Relaxed structures: Fm-3m KI(110) on F-43m GaAs(110)

2 cells of KI(110) on 3 of GaAs(110), with [001] along [1-1-2]; the film is strained by −1.3% and −1.3% in the plane and +1.1% along its normal. The learned potential PET-MAD placed the film on the substrate, for up to three pairs of terminations. DFT then relaxed up to 6 Å on each side of the interface, with the rest of the substrate held and the rest of the film rigid, and the same atoms of each slab alone.

The interface (36 As, 36 Ga, 16 I and 16 K atoms), relaxed in r2SCAN+rVV10:
104
Lattice="3.9949 5.6497 0 -7.9899 5.6497 0 0 0 56" pbc="T T F"
As -0.008 1.229 6.61
As -4.003 6.878 6.61
As -0.008 6.878 6.61
Ga -2.005 2.421 7.279
Ga -6 8.071 7.279
Ga -2.005 8.071 7.279
Ga -0.001 0.015 8.763
Ga -3.996 5.665 8.763
Ga -0.001 5.665 8.763
As -5.995 4.246 8.863
As -2 4.246 8.863
As 1.995 4.246 8.863
As -0.001 1.387 10.829
As -3.996 7.037 10.829
As -0.001 7.037 10.829
Ga -1.998 2.811 10.861
Ga -5.993 8.46 10.861
Ga -1.998 8.46 10.861
Ga 0 0 12.842
As -5.992 4.237 12.842
As -1.998 4.237 12.842
As 1.998 4.237 12.842
Ga -3.995 5.65 12.842
Ga 0 5.65 12.842
As 0 1.412 14.84
Ga -1.998 2.825 14.84
Ga 1.997 2.825 14.84
As -3.995 7.062 14.84
As 0 7.062 14.84
Ga -1.998 8.475 14.84
Ga 0 0 16.837
As -5.992 4.237 16.837
As -1.998 4.237 16.837
As 1.998 4.237 16.837
Ga -3.995 5.65 16.837
Ga 0 5.65 16.837
As 0 1.412 18.835
Ga -1.998 2.825 18.835
Ga 1.997 2.825 18.835
As -3.995 7.062 18.835
As 0 7.062 18.835
Ga -1.998 8.475 18.835
Ga 0 0 20.832
As -5.992 4.237 20.832
As -1.998 4.237 20.832
As 1.998 4.237 20.832
Ga -3.995 5.65 20.832
Ga 0 5.65 20.832
As 0 1.412 22.83
Ga -1.998 2.825 22.83
Ga 1.997 2.825 22.83
As -3.995 7.062 22.83
As 0 7.062 22.83
Ga -1.998 8.475 22.83
As -1.996 4.224 24.844
As 2 4.222 24.833
Ga -3.997 5.638 24.818
Ga 0.004 5.646 24.808
Ga 3.993 5.649 24.826
As -2.006 9.873 24.831
As 0.005 1.416 26.828
As -4.003 7.053 26.831
As 0 7.119 26.789
Ga 1.995 2.826 26.853
Ga -1.962 2.858 26.897
Ga -2.031 8.507 26.868
Ga -0.006 5.27 28.321
Ga -3.988 5.264 28.48
Ga -3.997 11.106 28.655
As 2.003 4.084 28.939
As -2.023 9.714 28.98
As -1.966 4.07 29.056
I -0.221 1.103 31.255
K -2.164 8.22 31.918
K 1.28 4.306 32.01
I -4.037 5.364 32.095
K -6.394 6.253 34.35
I -0.298 6.337 34.335
K -2.345 3.512 34.355
I -4.42 9.113 34.457
I -0.371 2.067 36.874
I -4.366 4.892 36.874
K 1.626 4.892 36.874
K -2.369 7.717 36.874
K -2.369 3.48 39.38
K -6.364 6.305 39.38
I -0.371 6.305 39.38
I -4.366 9.13 39.38
I -0.371 2.067 41.887
I -4.366 4.892 41.887
K 1.626 4.892 41.887
K -2.369 7.717 41.887
K -2.369 3.48 44.394
K -6.364 6.305 44.394
I -0.371 6.305 44.394
I -4.366 9.13 44.394
I -0.368 2.077 46.891
I -4.363 4.902 46.891
K 1.633 4.898 46.934
K -2.362 7.723 46.934
K -2.374 3.483 49.28
K -6.368 6.308 49.28
I -0.369 6.306 49.394
I -4.363 9.131 49.394

The strained slab of Fm-3m KI(110) alone (16 I and 16 K atoms), relaxed in r2SCAN+rVV10:
32
Lattice="3.9949 5.6497 0 -7.9899 5.6497 0 0 0 30.72" pbc="T T F"
I -0.371 2.076 6.601
I -4.366 4.901 6.601
K 1.621 4.901 6.715
K -2.374 7.725 6.715
K -2.366 3.49 9.058
K -6.361 6.315 9.058
I -0.372 6.317 9.103
I -4.367 9.142 9.103
I -0.372 2.075 11.599
I -4.367 4.9 11.599
K 1.626 4.9 11.599
K -2.369 7.725 11.599
K -2.369 3.487 14.106
K -6.364 6.312 14.106
I -0.372 6.312 14.106
I -4.367 9.137 14.106
I -0.372 2.075 16.612
I -4.367 4.9 16.612
K 1.626 4.9 16.612
K -2.369 7.725 16.612
K -2.369 3.487 19.119
K -6.364 6.312 19.119
I -0.372 6.312 19.119
I -4.367 9.137 19.119
I -0.369 2.084 21.616
I -4.364 4.909 21.616
K 1.633 4.905 21.66
K -2.362 7.73 21.66
K -2.374 3.49 24.006
K -6.369 6.315 24.006
I -0.369 6.314 24.119
I -4.364 9.139 24.119
